Relaxed structures from a DFT study of randomly placed Cu atoms on Al sites in Cu3Al (Pmmn); 6.2 per 100 lattice sites, or 25% of the Al sites

They can include metastable forms, forms that only their symmetry keeps from distorting, and reference structures, such as a clean host or a free molecule. Many lattices were held, and may come from another functional. Learned potentials proposed many of the starting structures, and made any amorphous part.

A periodic cell (36 Al and 156 Cu atoms), relaxed in PBEsol with the lattice free:
192
Lattice="-8.342 -10.2223 -0.0011 -8.3492 5.116 -8.8463 8.3432 -5.1132 -8.8389" pbc="T T T"
Cu -8.343 -8.958 -16.945
Al -6.265 -7.675 -16.213
Al -2.09 -2.542 -16.221
Cu -8.348 -7.665 -14.734
Cu -4.176 -7.676 -14.73
Al -4.176 -5.109 -14.741
Cu -4.182 -2.546 -14.728
Cu 0.01 -2.538 -14.737
Cu -0.003 0.001 -14.742
Cu -6.274 -8.965 -14.011
Cu -6.275 -6.378 -14.008
Cu -2.086 -6.382 -14.002
Cu -6.279 -3.836 -14.008
Cu -2.088 -3.829 -14.002
Cu -2.078 -1.261 -14.011
Cu 2.076 -1.28 -14.016
Cu -2.079 1.268 -14.008
Cu -4.159 -11.528 -12.533
Cu -4.172 -8.951 -12.535
Cu -8.344 -8.949 -12.548
Cu 0.01 -8.937 -12.52
Cu -12.531 -6.393 -12.508
Cu -8.349 -6.38 -12.546
Cu -4.176 -6.398 -12.535
Cu 0.012 -6.398 -12.527
Cu -8.35 -3.836 -12.545
Cu -4.177 -3.823 -12.53
Cu 0.004 -3.82 -12.533
Cu -4.18 -1.274 -12.528
Cu -0.003 -1.264 -12.548
Cu -4.192 1.298 -12.526
Cu -2.087 -10.253 -11.81
Cu -6.258 -10.232 -11.819
Al -10.432 -7.66 -11.799
Al -6.263 -7.67 -11.808
Al -2.089 -7.676 -11.794
Cu 2.087 -7.658 -11.789
Cu -10.438 -5.11 -11.804
Cu -6.265 -5.107 -11.814
Cu -2.087 -5.108 -11.805
Cu 2.097 -5.122 -11.804
Al 2.087 -2.57 -11.8
Al -6.269 -2.539 -11.804
Al -2.087 -2.544 -11.795
Cu -6.267 0.026 -11.808
Cu -2.091 0.01 -11.81
Cu -0.004 -12.788 -10.295
Al -8.348 -10.217 -10.315
Al -4.168 -10.243 -10.315
Al 0.003 -10.228 -10.313
Cu -8.348 -7.664 -10.302
Cu -4.174 -7.675 -10.305
Cu 0.007 -7.666 -10.298
Cu -12.528 -7.649 -10.302
Cu 4.17 -7.648 -10.324
Cu -12.522 -5.12 -10.315
Al -8.348 -5.108 -10.311
Al -4.174 -5.109 -10.311
Al 0.002 -5.112 -10.31
Cu 4.173 -5.114 -10.326
Cu -12.517 -2.568 -10.307
Cu -0.002 -2.554 -10.297
Cu 4.178 -2.579 -10.318
Cu -8.349 -2.547 -10.309
Cu -4.177 -2.54 -10.294
Al -8.348 0.02 -10.319
Al -4.182 0.025 -10.303
Cu -8.349 2.565 -10.315
Cu -2.083 -11.513 -9.594
Cu 2.089 -11.505 -9.57
Cu -6.262 -8.954 -9.58
Cu -10.438 -8.929 -9.56
Cu -2.084 -8.948 -9.573
Cu 2.086 -8.938 -9.592
Cu -10.445 -6.392 -9.57
Cu -6.258 -6.383 -9.577
Cu -2.086 -6.38 -9.571
Cu 2.096 -6.382 -9.598
Cu -14.593 -3.848 -9.583
Cu -10.443 -3.847 -9.589
Cu -6.262 -3.828 -9.579
Cu -2.091 -3.829 -9.572
Cu 2.097 -3.848 -9.579
Cu 6.246 -3.844 -9.592
Cu -10.434 -1.269 -9.58
Cu -6.263 -1.261 -9.576
Cu -2.09 -1.259 -9.571
Cu 2.084 -1.279 -9.579
Cu -6.261 1.307 -9.576
Cu -6.257 3.828 -9.581
Cu -4.171 -11.52 -8.108
Cu 0.001 -11.502 -8.094
Cu -4.169 -8.951 -8.107
Cu 0.002 -8.95 -8.095
Cu -8.361 -8.931 -8.098
Cu 4.171 -8.932 -8.115
Cu -12.521 -6.398 -8.115
Cu -8.359 -6.402 -8.1
Cu -4.171 -6.394 -8.101
Cu -0.002 -6.381 -8.092
Cu 4.169 -6.377 -8.132
Cu -12.517 -3.849 -8.125
Cu -8.346 -3.823 -8.105
Cu -4.175 -3.821 -8.103
Cu -0.003 -3.828 -8.091
Cu 4.174 -3.847 -8.122
Cu -12.52 -1.277 -8.121
Cu -8.345 -1.272 -8.109
Cu -4.175 -1.259 -8.09
Cu -0.007 -1.273 -8.105
Cu -8.33 1.294 -8.113
Cu -4.176 1.301 -8.089
Cu -8.335 3.828 -8.102
Al -2.079 -12.784 -7.374
Cu -6.26 -10.229 -7.381
Cu -2.079 -10.229 -7.383
Cu 2.082 -10.222 -7.382
Cu -10.437 -7.667 -7.367
Al -6.256 -7.669 -7.368
Al -2.079 -7.667 -7.36
Al 2.079 -7.663 -7.374
Cu -14.608 -5.132 -7.389
Cu -10.433 -5.13 -7.39
Cu -6.262 -5.104 -7.378
Cu -2.08 -5.102 -7.365
Cu 2.074 -5.112 -7.382
Cu 6.268 -5.114 -7.39
Al -10.434 -2.561 -7.385
Al 2.082 -2.566 -7.368
Al -6.259 -2.534 -7.37
Al -2.091 -2.541 -7.364
Cu -10.433 0.012 -7.395
Cu -6.248 0.029 -7.376
Cu -2.102 0.022 -7.361
Cu -6.256 2.563 -7.372
Al -4.172 -10.231 -5.879
Cu 0.002 -10.225 -5.893
Cu -8.355 -7.673 -5.878
Cu -4.17 -7.67 -5.87
Cu 0 -7.661 -5.881
Al -12.513 -5.137 -5.901
Al -8.35 -5.117 -5.885
Al -4.174 -5.092 -5.882
Cu -0.001 -5.105 -5.885
Al 4.17 -5.109 -5.889
Cu -8.344 -2.552 -5.878
Cu -0.007 -2.567 -5.868
Cu 4.172 -2.558 -5.869
Cu -4.172 -2.525 -5.866
Al -8.338 0.013 -5.898
Cu -4.172 0.007 -5.89
Al -0.011 -0.006 -5.881
Cu -4.175 2.533 -5.894
Cu -2.07 -11.491 -5.16
Cu -2.072 -8.958 -5.156
Cu -10.431 -6.415 -5.164
Cu -6.26 -6.386 -5.151
Cu -2.074 -6.371 -5.156
Cu 2.073 -6.369 -5.161
Cu -10.433 -3.843 -5.16
Cu -6.246 1.276 -5.178
Cu -2.101 1.282 -5.157
Cu -6.261 -8.957 -5.147
Cu -6.259 -3.817 -5.144
Cu -2.08 -3.822 -5.142
Cu 2.072 -3.828 -5.144
Cu -6.244 -1.273 -5.145
Cu -2.1 -1.273 -5.134
Cu 2.083 -1.291 -5.132
Cu -4.171 -8.953 -3.666
Cu -8.359 -8.939 -3.68
Cu -8.356 -6.408 -3.681
Cu -4.173 -6.385 -3.688
Cu -0.003 -6.373 -3.697
Cu -4.173 -3.799 -3.679
Cu -0.003 -3.822 -3.688
Cu -4.171 -1.268 -3.675
Cu -0.005 -1.298 -3.677
Cu -4.163 1.262 -3.69
Cu -10.431 -7.681 -2.954
Al -2.087 -7.662 -2.957
Cu -6.256 -5.093 -2.961
Cu -2.089 -5.087 -2.967
Cu -2.097 0.002 -2.96
Cu -6.251 -10.244 -2.947
Al -6.254 -7.674 -2.946
Cu 2.082 -2.554 -2.941
Cu -2.088 -2.543 -2.948
Al -4.172 -5.1 -1.477
Al -0.004 -0.011 -1.476
Cu -2.086 -3.822 -0.752
Cu -2.098 -1.271 -0.758

A periodic cell (36 Al and 156 Cu atoms), relaxed in PBEsol with the lattice free:
192
Lattice="-12.4977 0.0004 -0.0009 -0.0003 -10.2068 -8.86 0.0009 -10.2071 8.8602" pbc="T T T"
Cu -10.42 -10.208 -7.406
Cu -6.231 -10.21 -7.396
Cu -2.092 -10.206 -7.393
Cu -8.328 -12.758 -5.897
Cu -4.159 -12.753 -5.9
Cu -0.017 -12.76 -5.896
Al -8.331 -10.209 -5.91
Cu -4.163 -10.206 -5.905
Al -0.009 -10.203 -5.915
Cu -8.327 -7.657 -5.889
Cu -4.157 -7.657 -5.897
Cu -0.017 -7.65 -5.904
Cu -10.418 -14.037 -5.167
Cu -6.233 -14.043 -5.171
Cu -2.1 -14.035 -5.187
Cu -10.418 -11.479 -5.165
Cu -6.231 -11.471 -5.169
Cu -2.102 -11.479 -5.188
Cu -10.419 -8.933 -5.165
Cu -6.229 -8.942 -5.167
Cu -2.103 -8.932 -5.19
Cu -10.418 -6.375 -5.166
Cu -6.232 -6.371 -5.169
Cu -2.1 -6.37 -5.188
Cu -8.33 -14.028 -3.693
Cu -4.16 -14.048 -3.718
Cu -0.009 -14.038 -3.683
Cu -8.328 -11.489 -3.694
Cu -4.161 -11.469 -3.7
Cu -0.01 -11.481 -3.702
Cu -8.327 -8.933 -3.699
Cu -4.161 -8.942 -3.698
Cu -0.011 -8.923 -3.698
Cu -8.328 -6.381 -3.68
Cu -4.16 -6.363 -3.716
Cu -0.011 -6.378 -3.695
Cu -10.427 -15.312 -2.962
Cu -6.242 -15.309 -2.971
Cu -2.078 -15.307 -2.966
Al -10.425 -12.763 -2.952
Al -6.233 -12.753 -2.957
Al -2.089 -12.757 -2.957
Cu -10.418 -10.205 -2.967
Cu -6.233 -10.205 -2.965
Cu -2.095 -10.205 -2.972
Al -6.236 -7.655 -2.955
Al -2.094 -7.651 -2.96
Al -10.417 -7.649 -2.953
Cu -10.408 -5.101 -2.963
Cu -6.25 -5.105 -2.966
Cu -2.09 -5.087 -2.974
Cu -8.332 -17.881 -1.462
Cu -0.007 -17.847 -1.458
Al -8.326 -15.321 -1.476
Al -4.161 -15.303 -1.468
Cu -0.009 -15.312 -1.475
Cu -8.329 -12.76 -1.458
Cu -0.008 -12.779 -1.461
Cu -4.159 -12.742 -1.463
Al -8.329 -10.198 -1.477
Cu -4.157 -10.205 -1.483
Al -0.008 -10.214 -1.472
Cu -4.159 -7.668 -1.461
Cu -0.008 -7.652 -1.458
Cu -8.328 -7.636 -1.464
Cu -8.328 -5.097 -1.481
Al -4.156 -5.105 -1.472
Al -0.016 -5.097 -1.476
Cu -8.331 -2.552 -1.466
Cu -4.154 -2.556 -1.454
Cu -0.015 -2.55 -1.463
Cu -4.159 -17.862 -1.443
Cu -10.408 -19.153 -0.74
Cu -6.251 -19.153 -0.735
Cu -2.086 -19.122 -0.712
Cu -10.431 -16.576 -0.741
Cu -6.238 -16.585 -0.731
Cu -2.078 -16.58 -0.721
Cu -10.43 -14.052 -0.74
Cu -6.237 -14.037 -0.735
Cu -2.08 -14.032 -0.724
Cu -10.42 -11.479 -0.735
Cu -6.227 -11.469 -0.737
Cu -2.093 -11.485 -0.73
Cu -10.418 -8.933 -0.735
Cu -6.228 -8.939 -0.74
Cu -2.094 -8.935 -0.729
Cu -10.407 -6.361 -0.742
Cu -6.25 -6.365 -0.741
Cu -2.09 -6.394 -0.716
Cu -10.405 -3.837 -0.745
Cu -6.254 -3.839 -0.738
Cu -2.088 -3.816 -0.729
Cu -10.406 -1.263 -0.741
Cu -6.254 -1.269 -0.738
Cu -2.087 -1.288 -0.729
Cu -8.327 -19.154 0.721
Cu -0.017 -19.124 0.734
Cu -8.327 -16.598 0.732
Cu -0.016 -16.58 0.729
Cu -8.327 -14.035 0.736
Cu -0.016 -14.042 0.727
Cu -8.326 -11.485 0.735
Cu -4.149 -11.48 0.728
Cu -0.019 -11.5 0.736
Cu -8.327 -8.92 0.731
Cu -4.148 -8.935 0.729
Cu -0.022 -8.922 0.739
Cu -8.328 -6.362 0.718
Cu -0.019 -6.388 0.737
Cu -8.329 -3.833 0.714
Cu -0.021 -3.816 0.738
Cu -8.328 -1.268 0.715
Cu -0.021 -1.285 0.737
Cu -4.146 -19.137 0.76
Cu -4.145 -16.587 0.761
Cu -4.147 -14.026 0.757
Cu -4.149 -6.386 0.754
Cu -4.147 -3.826 0.757
Cu -4.146 -1.279 0.758
Al -10.417 -17.866 1.469
Al -6.239 -17.869 1.481
Cu -2.083 -17.855 1.481
Cu -10.42 -15.314 1.454
Cu -6.229 -15.312 1.469
Cu -2.089 -15.302 1.471
Al -10.417 -12.762 1.473
Al -6.241 -12.762 1.479
Cu -2.084 -12.761 1.478
Cu -10.42 -10.206 1.459
Cu -6.237 -10.204 1.46
Cu -2.086 -10.214 1.461
Cu -2.087 -7.66 1.48
Al -10.416 -7.65 1.471
Al -6.242 -7.646 1.472
Cu -10.419 -5.098 1.452
Cu -6.233 -5.1 1.461
Cu -2.093 -5.103 1.468
Al -6.243 -2.551 1.474
Cu -2.086 -2.551 1.477
Al -10.414 -2.549 1.466
Al -8.329 -5.1 2.949
Cu -4.164 -5.101 2.947
Al -8.326 -15.314 2.957
Cu -4.16 -15.308 2.951
Al -0.008 -15.308 2.953
Cu -8.328 -12.76 2.981
Cu -4.152 -12.773 2.961
Cu -0.015 -12.763 2.96
Al -8.331 -10.205 2.958
Al -4.157 -10.212 2.955
Al -0.009 -10.213 2.951
Cu -8.328 -7.653 2.97
Cu -0.015 -7.653 2.966
Cu -4.155 -7.644 2.958
Al -0.008 -5.104 2.954
Cu -10.418 -14.037 3.698
Cu -6.23 -14.044 3.695
Cu -2.095 -14.03 3.687
Cu -10.419 -11.481 3.698
Cu -6.24 -11.481 3.701
Cu -2.086 -11.507 3.691
Cu -10.417 -8.933 3.697
Cu -6.243 -8.934 3.696
Cu -2.087 -8.929 3.681
Cu -10.419 -6.376 3.696
Cu -6.231 -6.368 3.691
Cu -2.098 -6.371 3.675
Cu -8.327 -14.04 5.177
Cu -4.151 -14.035 5.157
Cu -0.019 -14.024 5.168
Cu -8.329 -11.478 5.177
Cu -4.149 -11.497 5.172
Cu -0.019 -11.497 5.168
Cu -8.33 -8.93 5.182
Cu -4.158 -8.929 5.169
Cu -0.008 -8.936 5.162
Cu -8.329 -6.378 5.161
Cu -4.159 -6.371 5.153
Cu -0.009 -6.378 5.178
Al -10.411 -12.758 5.91
Al -6.247 -12.762 5.911
Cu -2.087 -12.764 5.914
Cu -10.409 -10.207 5.898
Cu -6.253 -10.208 5.903
Cu -2.085 -10.227 5.889
Al -10.421 -7.657 5.911
Al -6.243 -7.659 5.909
Al -2.082 -7.654 5.909
Cu -8.327 -10.213 7.381
Al -4.155 -10.214 7.392
Al -0.015 -10.206 7.386

A periodic cell (36 Al and 156 Cu atoms), relaxed in PBEsol with the lattice free:
192
Lattice="-8.3505 -10.2313 -0.0007 -8.3487 10.2298 -0.0003 -0.0009 -0.0003 -13.2458" pbc="T T T"
Cu -8.361 -8.943 -12.511
Cu -8.36 -6.403 -12.513
Cu -12.526 -3.854 -12.527
Cu -8.343 -3.823 -12.512
Cu -4.185 -3.826 -12.515
Cu -12.522 -1.288 -12.516
Cu -8.342 -1.273 -12.52
Cu -4.186 -1.278 -12.499
Cu -12.523 1.282 -12.518
Cu -8.349 1.27 -12.538
Cu -4.171 1.284 -12.501
Cu -12.523 3.831 -12.519
Cu -8.35 3.834 -12.54
Cu -4.171 3.834 -12.528
Cu -8.349 6.378 -12.526
Cu -8.35 8.945 -12.515
Al -6.263 -7.665 -11.785
Cu -10.439 -5.131 -11.794
Cu -6.264 -5.099 -11.793
Al -10.436 -2.564 -11.792
Cu -6.264 -2.546 -11.773
Al -2.092 -2.548 -11.784
Cu -14.611 -0.003 -11.797
Cu -10.436 0.001 -11.799
Cu -6.256 -0.006 -11.79
Cu -2.098 0.014 -11.783
Al -6.26 2.543 -11.79
Al -10.432 2.556 -11.792
Cu -2.093 2.557 -11.776
Cu -10.436 5.112 -11.798
Cu -6.263 5.1 -11.801
Al -6.262 7.659 -11.793
Cu -8.358 -7.672 -10.296
Al -8.35 -5.115 -10.305
Al -4.179 -5.102 -10.304
Cu -12.524 -2.563 -10.289
Cu -8.343 -2.553 -10.296
Cu -4.183 -2.541 -10.301
Al -12.523 0 -10.293
Al -8.344 -0.004 -10.304
Cu -4.176 0 -10.312
Al -0.006 0.006 -10.304
Cu -4.169 2.542 -10.306
Cu -12.523 2.558 -10.287
Cu -8.347 2.553 -10.292
Al -8.35 5.109 -10.297
Al -4.17 5.097 -10.305
Cu -8.35 7.669 -10.288
Cu -10.438 -6.398 -9.582
Cu -6.261 -6.392 -9.563
Cu -10.437 -3.834 -9.563
Cu -6.262 -3.827 -9.581
Cu -14.61 -1.28 -9.566
Cu -10.435 -1.271 -9.563
Cu -6.255 -1.267 -9.582
Cu -2.101 -1.271 -9.568
Cu -14.61 1.272 -9.567
Cu -10.434 1.275 -9.563
Cu -6.252 1.27 -9.568
Cu -2.099 1.272 -9.584
Cu -10.435 3.837 -9.566
Cu -6.263 3.834 -9.567
Cu -10.436 6.388 -9.567
Cu -6.262 6.384 -9.567
Cu -8.349 -8.947 -8.095
Cu -8.349 -6.397 -8.094
Cu -12.527 -3.841 -8.097
Cu -8.35 -3.832 -8.098
Cu -4.175 -3.825 -8.095
Cu -12.523 -1.279 -8.079
Cu -8.351 -1.275 -8.083
Cu -4.18 -1.266 -8.111
Cu -12.52 1.278 -8.08
Cu -8.348 1.275 -8.086
Cu -4.177 1.269 -8.111
Cu -12.521 3.839 -8.096
Cu -8.349 3.834 -8.082
Cu -4.177 3.823 -8.095
Cu -8.347 6.388 -8.08
Cu -8.348 8.949 -8.097
Cu -10.438 -5.116 -7.374
Cu -6.261 -5.112 -7.371
Al -10.438 -2.545 -7.351
Al -6.267 -2.546 -7.368
Cu -14.603 -0.002 -7.359
Cu -6.272 0.005 -7.367
Cu -2.089 0 -7.379
Al -14.603 2.551 -7.356
Al -10.43 2.553 -7.352
Al -6.27 2.555 -7.354
Al -2.091 2.556 -7.373
Cu -10.429 5.108 -7.356
Cu -6.269 5.108 -7.356
Al -10.434 7.666 -7.361
Al -6.26 7.667 -7.355
Cu -10.435 0.006 -7.346
Cu -8.35 -7.674 -5.869
Al -8.349 -5.105 -5.876
Cu -4.177 -2.557 -5.873
Cu -12.526 -2.543 -5.865
Cu -8.351 -2.527 -5.864
Cu -12.523 0.007 -5.879
Cu -8.35 0.016 -5.876
Al -4.18 0.002 -5.88
Cu -12.518 2.539 -5.863
Cu -8.351 2.555 -5.863
Cu -4.181 2.559 -5.866
Al -12.522 5.102 -5.869
Cu -8.349 5.096 -5.875
Al -4.178 5.12 -5.871
Cu -8.348 7.643 -5.864
Al -8.347 10.222 -5.874
Cu -10.436 -1.254 -5.15
Cu -6.274 -1.261 -5.151
Cu -2.09 -1.281 -5.15
Cu -10.441 -6.387 -5.15
Cu -6.261 -6.406 -5.136
Cu -10.44 -3.832 -5.146
Cu -6.263 -3.837 -5.148
Cu -14.604 -1.274 -5.148
Cu -14.602 1.279 -5.14
Cu -10.431 1.278 -5.139
Cu -6.276 1.285 -5.136
Cu -2.091 1.277 -5.15
Cu -10.424 3.825 -5.135
Cu -6.273 3.83 -5.132
Cu -10.426 6.374 -5.15
Cu -6.271 6.377 -5.146
Cu -8.343 -8.942 -3.673
Cu -8.342 -6.402 -3.672
Cu -12.529 -3.838 -3.664
Cu -8.351 -3.826 -3.678
Cu -4.176 -3.836 -3.675
Cu -12.525 -1.262 -3.691
Cu -8.353 -1.25 -3.671
Cu -4.179 -1.282 -3.674
Cu -12.52 1.281 -3.681
Cu -8.351 1.287 -3.672
Cu -4.192 1.289 -3.674
Cu -12.521 3.813 -3.672
Cu -8.348 3.824 -3.669
Cu -4.19 3.831 -3.661
Cu -8.348 6.361 -3.669
Cu -8.349 8.939 -3.68
Cu -6.262 -5.124 -2.955
Al -10.44 -2.541 -2.95
Cu -14.61 0.008 -2.96
Cu -10.43 0.018 -2.958
Cu -2.089 0.001 -2.954
Cu -10.428 5.089 -2.956
Cu -10.446 -5.113 -2.949
Al -6.27 -2.542 -2.947
Cu -6.275 0.02 -2.949
Cu -14.607 2.553 -2.945
Cu -10.43 2.551 -2.95
Cu -6.271 2.559 -2.943
Al -2.098 2.566 -2.944
Cu -6.265 5.094 -2.946
Al -10.43 7.653 -2.95
Al -6.261 7.657 -2.948
Cu -8.344 -7.672 -1.46
Al -8.346 -5.11 -1.463
Cu -12.524 -2.574 -1.463
Cu -4.175 -2.553 -1.453
Cu -8.351 -2.539 -1.46
Al -16.697 -0.002 -1.469
Al -12.524 0.002 -1.474
Cu -8.348 0.007 -1.477
Al -4.181 0.012 -1.459
Cu -12.518 2.553 -1.479
Cu -8.349 2.552 -1.491
Cu -4.19 2.566 -1.46
Al -12.525 5.107 -1.472
Cu -8.349 5.098 -1.478
Cu -4.175 5.104 -1.474
Cu -8.347 7.651 -1.463
Cu -14.61 1.28 -0.751
Cu -10.424 1.276 -0.76
Cu -6.275 1.278 -0.754
Cu -10.424 3.831 -0.761
Cu -6.268 3.835 -0.757
Cu -10.448 -6.4 -0.732
Cu -6.261 -6.389 -0.75
Cu -10.446 -3.85 -0.744
Cu -6.265 -3.813 -0.724
Cu -14.611 -1.288 -0.741
Cu -10.425 -1.266 -0.743
Cu -6.27 -1.273 -0.726
Cu -2.088 -1.27 -0.738
Cu -2.092 1.295 -0.723
Cu -10.425 6.379 -0.741
Cu -6.262 6.361 -0.749
